Relaxed structures from a DFT study of the reaction Me* → CH2* + H* (ligand's decomposition on a metal; following CH4 → Me* + H) on bare Mo(110)

They can include metastable forms and reference structures, such as a clean host or a free molecule. Learned potentials proposed many of the starting structures, and made any amorphous part.

A slab (CH3Mo64), relaxed in r2SCAN+rVV10 with the first 32 atoms held:
68
Lattice="10.8912 0 0 -3.6304 10.2683 0 0 0 22.5" pbc="T T F"
Mo 0.908 1.284 6
Mo 3.63 1.284 6
Mo 6.353 1.284 6
Mo 9.076 1.284 6
Mo 0 3.851 6
Mo 2.723 3.851 6
Mo 5.446 3.851 6
Mo 8.168 3.851 6
Mo -0.908 6.418 6
Mo 1.815 6.418 6
Mo 4.538 6.418 6
Mo 7.261 6.418 6
Mo -1.815 8.985 6
Mo 0.908 8.985 6
Mo 3.63 8.985 6
Mo 6.353 8.985 6
Mo 0 0 8.223
Mo 2.723 0 8.223
Mo 5.446 0 8.223
Mo 8.168 0 8.223
Mo -0.908 2.567 8.223
Mo 1.815 2.567 8.223
Mo 4.538 2.567 8.223
Mo 7.261 2.567 8.223
Mo -1.815 5.134 8.223
Mo 0.908 5.134 8.223
Mo 3.63 5.134 8.223
Mo 6.353 5.134 8.223
Mo -2.723 7.701 8.223
Mo 0 7.701 8.223
Mo 2.723 7.701 8.223
Mo 5.446 7.701 8.223
Mo 9.076 1.286 10.449
Mo -0.003 3.853 10.446
Mo 5.459 3.856 10.443
Mo 1.813 6.416 10.449
Mo -1.816 8.97 10.443
Mo 3.634 8.982 10.448
Mo 0.915 1.281 10.464
Mo 3.628 1.285 10.457
Mo 6.354 1.288 10.456
Mo 2.728 3.845 10.464
Mo 8.167 3.853 10.454
Mo -0.91 6.419 10.455
Mo 4.537 6.416 10.458
Mo 7.26 6.419 10.458
Mo 0.903 8.983 10.456
Mo 6.355 8.986 10.458
Mo 2.753 0.015 12.625
Mo 8.172 0 12.592
Mo 10.879 0.007 12.579
Mo 4.533 2.534 12.624
Mo -0.904 2.563 12.581
Mo 1.787 2.587 12.621
Mo 7.239 2.558 12.588
Mo -1.816 5.134 12.581
Mo 0.913 5.132 12.582
Mo 3.62 5.143 12.579
Mo 6.348 5.122 12.588
Mo -2.713 7.71 12.587
Mo 0.002 7.725 12.589
Mo 2.723 7.698 12.592
Mo 5.454 7.695 12.586
Mo 1.879 10.224 12.575
C 3.018 1.717 14.337
H 2.97 0.671 14.734
H 3.989 2.11 14.734
H 2.241 2.267 14.906

A slab (CH3Mo64), relaxed in r2SCAN+rVV10 with the first 32 atoms held:
68
Lattice="10.8912 0 0 -3.6304 10.2683 0 0 0 22.5" pbc="T T F"
Mo 0.908 1.284 6
Mo 3.63 1.284 6
Mo 6.353 1.284 6
Mo 9.076 1.284 6
Mo 0 3.851 6
Mo 2.723 3.851 6
Mo 5.446 3.851 6
Mo 8.168 3.851 6
Mo -0.908 6.418 6
Mo 1.815 6.418 6
Mo 4.538 6.418 6
Mo 7.261 6.418 6
Mo -1.815 8.985 6
Mo 0.908 8.985 6
Mo 3.63 8.985 6
Mo 6.353 8.985 6
Mo 0 0 8.223
Mo 2.723 0 8.223
Mo 5.446 0 8.223
Mo 8.168 0 8.223
Mo -0.908 2.567 8.223
Mo 1.815 2.567 8.223
Mo 4.538 2.567 8.223
Mo 7.261 2.567 8.223
Mo -1.815 5.134 8.223
Mo 0.908 5.134 8.223
Mo 3.63 5.134 8.223
Mo 6.353 5.134 8.223
Mo -2.723 7.701 8.223
Mo 0 7.701 8.223
Mo 2.723 7.701 8.223
Mo 5.446 7.701 8.223
Mo 0.894 1.278 10.443
Mo 6.355 1.283 10.448
Mo 8.168 3.848 10.449
Mo -0.912 6.421 10.447
Mo 4.539 6.433 10.443
Mo 0.909 8.986 10.449
Mo 3.626 1.289 10.464
Mo 9.076 1.281 10.454
Mo -0.001 3.846 10.455
Mo 2.724 3.848 10.457
Mo 5.437 3.853 10.464
Mo 1.819 6.421 10.456
Mo 7.259 6.416 10.458
Mo -1.814 8.988 10.458
Mo 3.632 8.985 10.454
Mo 6.354 8.984 10.458
Mo 0.004 0.013 12.586
Mo 5.438 0.003 12.583
Mo 8.169 0.001 12.58
Mo 4.564 2.547 12.625
Mo -0.888 2.577 12.588
Mo 1.819 2.601 12.621
Mo 7.257 2.573 12.582
Mo 3.601 5.119 12.624
Mo 6.363 5.126 12.579
Mo 9.073 5.135 12.593
Mo 0.843 5.18 12.573
Mo 0 7.703 12.592
Mo 2.721 7.679 12.588
Mo 5.436 7.691 12.586
Mo 8.159 7.706 12.587
Mo -0.897 10.259 12.579
C 3.327 3.421 14.337
H 2.352 3.03 14.726
H 3.371 4.469 14.729
H 4.097 2.872 14.916

A slab (CH3Mo64), relaxed in r2SCAN+rVV10 with the first 32 atoms held:
68
Lattice="10.8912 0 0 -3.6304 10.2683 0 0 0 22.5" pbc="T T F"
Mo 0.908 1.284 6
Mo 3.63 1.284 6
Mo 6.353 1.284 6
Mo 9.076 1.284 6
Mo 0 3.851 6
Mo 2.723 3.851 6
Mo 5.446 3.851 6
Mo 8.168 3.851 6
Mo -0.908 6.418 6
Mo 1.815 6.418 6
Mo 4.538 6.418 6
Mo 7.261 6.418 6
Mo -1.815 8.985 6
Mo 0.908 8.985 6
Mo 3.63 8.985 6
Mo 6.353 8.985 6
Mo 0 0 8.223
Mo 2.723 0 8.223
Mo 5.446 0 8.223
Mo 8.168 0 8.223
Mo -0.908 2.567 8.223
Mo 1.815 2.567 8.223
Mo 4.538 2.567 8.223
Mo 7.261 2.567 8.223
Mo -1.815 5.134 8.223
Mo 0.908 5.134 8.223
Mo 3.63 5.134 8.223
Mo 6.353 5.134 8.223
Mo -2.723 7.701 8.223
Mo 0 7.701 8.223
Mo 2.723 7.701 8.223
Mo 5.446 7.701 8.223
Mo 3.629 1.287 10.446
Mo 5.467 3.871 10.425
Mo -1.824 8.964 10.427
Mo 0.914 1.276 10.455
Mo 6.348 1.286 10.467
Mo 9.077 1.285 10.451
Mo 2.737 3.849 10.467
Mo 0.009 3.851 10.459
Mo 8.174 3.852 10.454
Mo -0.907 6.416 10.451
Mo 1.813 6.416 10.456
Mo 4.544 6.42 10.454
Mo 7.265 6.421 10.456
Mo 0.903 8.985 10.46
Mo 3.622 8.99 10.46
Mo 6.348 8.985 10.458
Mo 0 0.011 12.573
Mo 8.16 0.009 12.59
Mo -0.891 2.558 12.583
Mo 4.601 2.568 12.615
Mo 7.274 2.562 12.594
Mo -1.809 5.13 12.585
Mo 0.905 5.132 12.6
Mo 3.647 5.117 12.601
Mo 6.344 5.116 12.584
Mo -2.719 7.704 12.575
Mo 0.004 7.705 12.583
Mo 2.697 7.721 12.582
Mo 5.445 7.686 12.583
Mo -0.919 10.267 12.606
Mo 1.849 10.259 12.636
Mo 1.834 2.533 12.676
H 2.185 4.245 13.723
C 3.407 1.474 14.059
H 3.37 0.404 14.475
H 3.49 2.042 14.994

A slab (CH3Mo64), relaxed in r2SCAN+rVV10 with the first 32 atoms held:
68
Lattice="10.8912 0 0 -3.6304 10.2683 0 0 0 22.5" pbc="T T F"
Mo 0.908 1.284 6
Mo 3.63 1.284 6
Mo 6.353 1.284 6
Mo 9.076 1.284 6
Mo 0 3.851 6
Mo 2.723 3.851 6
Mo 5.446 3.851 6
Mo 8.168 3.851 6
Mo -0.908 6.418 6
Mo 1.815 6.418 6
Mo 4.538 6.418 6
Mo 7.261 6.418 6
Mo -1.815 8.985 6
Mo 0.908 8.985 6
Mo 3.63 8.985 6
Mo 6.353 8.985 6
Mo 0 0 8.223
Mo 2.723 0 8.223
Mo 5.446 0 8.223
Mo 8.168 0 8.223
Mo -0.908 2.567 8.223
Mo 1.815 2.567 8.223
Mo 4.538 2.567 8.223
Mo 7.261 2.567 8.223
Mo -1.815 5.134 8.223
Mo 0.908 5.134 8.223
Mo 3.63 5.134 8.223
Mo 6.353 5.134 8.223
Mo -2.723 7.701 8.223
Mo 0 7.701 8.223
Mo 2.723 7.701 8.223
Mo 5.446 7.701 8.223
Mo 0.888 1.263 10.426
Mo 2.725 3.847 10.443
Mo 4.548 6.438 10.427
Mo 3.617 1.285 10.466
Mo 6.342 1.284 10.461
Mo 9.07 1.282 10.455
Mo 0.006 3.848 10.466
Mo 8.167 3.849 10.452
Mo 5.438 3.857 10.456
Mo -0.898 6.411 10.46
Mo 1.821 6.417 10.46
Mo 7.267 6.417 10.458
Mo -1.821 8.981 10.454
Mo 0.91 8.985 10.456
Mo 3.63 8.987 10.451
Mo 6.349 8.981 10.456
Mo 0.009 0.015 12.584
Mo 2.706 0.017 12.6
Mo 5.448 0.002 12.601
Mo 8.163 0.004 12.586
Mo 1.749 2.563 12.612
Mo 7.243 2.575 12.584
Mo 9.97 2.571 12.593
Mo -1.803 5.123 12.589
Mo 0.883 5.136 12.64
Mo 3.646 5.139 12.605
Mo 6.352 5.123 12.574
Mo -2.722 7.716 12.582
Mo 0.027 7.68 12.581
Mo 2.719 7.699 12.583
Mo 5.444 7.699 12.575
Mo 4.515 2.602 12.678
H 4.166 0.89 13.724
C 2.913 3.688 14.053
H 2.978 4.754 14.477
H 2.788 3.117 14.982

A slab (CH3Mo64), relaxed in r2SCAN+rVV10 with the first 32 atoms held:
68
Lattice="10.8912 0 0 -3.6304 10.2683 0 0 0 22.5" pbc="T T F"
Mo 0.908 1.284 6
Mo 3.63 1.284 6
Mo 6.353 1.284 6
Mo 9.076 1.284 6
Mo 0 3.851 6
Mo 2.723 3.851 6
Mo 5.446 3.851 6
Mo 8.168 3.851 6
Mo -0.908 6.418 6
Mo 1.815 6.418 6
Mo 4.538 6.418 6
Mo 7.261 6.418 6
Mo -1.815 8.985 6
Mo 0.908 8.985 6
Mo 3.63 8.985 6
Mo 6.353 8.985 6
Mo 0 0 8.223
Mo 2.723 0 8.223
Mo 5.446 0 8.223
Mo 8.168 0 8.223
Mo -0.908 2.567 8.223
Mo 1.815 2.567 8.223
Mo 4.538 2.567 8.223
Mo 7.261 2.567 8.223
Mo -1.815 5.134 8.223
Mo 0.908 5.134 8.223
Mo 3.63 5.134 8.223
Mo 6.353 5.134 8.223
Mo -2.723 7.701 8.223
Mo 0 7.701 8.223
Mo 2.723 7.701 8.223
Mo 5.446 7.701 8.223
Mo 0.908 1.265 10.435
Mo 6.355 1.284 10.449
Mo 8.172 3.853 10.445
Mo -0.906 6.42 10.445
Mo 4.556 6.424 10.434
Mo 7.273 6.424 10.443
Mo 3.628 1.28 10.462
Mo 9.078 1.283 10.455
Mo 0.006 3.849 10.459
Mo 2.717 3.86 10.469
Mo 5.444 3.858 10.467
Mo 1.83 6.419 10.459
Mo -1.813 8.986 10.454
Mo 0.907 8.982 10.451
Mo 3.629 8.982 10.456
Mo 6.354 8.986 10.456
Mo 2.725 0.031 12.588
Mo 5.448 0.001 12.597
Mo 4.628 2.508 12.61
Mo 7.291 2.543 12.587
Mo 1.819 2.577 12.628
Mo 9.976 2.561 12.575
Mo 0.863 5.136 12.643
Mo 6.362 5.115 12.608
Mo 9.071 5.117 12.582
Mo 0.005 7.695 12.578
Mo 2.715 7.699 12.587
Mo 5.43 7.689 12.577
Mo 8.164 7.685 12.576
Mo 4.549 10.249 12.588
Mo -3.612 10.267 12.581
Mo 3.639 5.151 12.664
H 4.987 4.25 13.706
C 2.2 4.217 14.081
H 2.329 3.163 14.504
H 2.149 4.8 15.008

A slab (CH3Mo64), relaxed in r2SCAN+rVV10 with the first 32 atoms held:
68
Lattice="10.8912 0 0 -3.6304 10.2683 0 0 0 22.5" pbc="T T F"
Mo 0.908 1.284 6
Mo 3.63 1.284 6
Mo 6.353 1.284 6
Mo 9.076 1.284 6
Mo 0 3.851 6
Mo 2.723 3.851 6
Mo 5.446 3.851 6
Mo 8.168 3.851 6
Mo -0.908 6.418 6
Mo 1.815 6.418 6
Mo 4.538 6.418 6
Mo 7.261 6.418 6
Mo -1.815 8.985 6
Mo 0.908 8.985 6
Mo 3.63 8.985 6
Mo 6.353 8.985 6
Mo 0 0 8.223
Mo 2.723 0 8.223
Mo 5.446 0 8.223
Mo 8.168 0 8.223
Mo -0.908 2.567 8.223
Mo 1.815 2.567 8.223
Mo 4.538 2.567 8.223
Mo 7.261 2.567 8.223
Mo -1.815 5.134 8.223
Mo 0.908 5.134 8.223
Mo 3.63 5.134 8.223
Mo 6.353 5.134 8.223
Mo -2.723 7.701 8.223
Mo 0 7.701 8.223
Mo 2.723 7.701 8.223
Mo 5.446 7.701 8.223
Mo 3.618 1.259 10.427
Mo 5.442 3.851 10.441
Mo 7.276 6.434 10.428
Mo 0.906 1.277 10.454
Mo 6.349 1.288 10.466
Mo 9.067 1.29 10.461
Mo 2.728 3.839 10.466
Mo -0.001 3.852 10.456
Mo 8.166 3.855 10.459
Mo -0.905 6.417 10.452
Mo 1.82 6.408 10.461
Mo 4.547 6.413 10.456
Mo -1.817 8.98 10.456
Mo 0.908 8.979 10.455
Mo 3.629 8.983 10.451
Mo 6.35 8.99 10.459
Mo 0.013 0.005 12.582
Mo 2.733 0.012 12.585
Mo 8.152 0.007 12.589
Mo 4.556 2.504 12.611
Mo 7.268 2.545 12.641
Mo 1.836 2.556 12.6
Mo 9.953 2.585 12.581
Mo 0.909 5.137 12.601
Mo 6.353 5.149 12.603
Mo 9.076 5.129 12.583
Mo 0.005 7.697 12.587
Mo 2.736 7.686 12.584
Mo 5.435 7.696 12.574
Mo 8.168 7.699 12.576
Mo 1.824 10.255 12.592
Mo 3.67 5.122 12.678
H 2.173 4.223 13.723
C 5.239 3.971 14.052
H 6.202 4.418 14.489
H 4.745 3.638 14.974
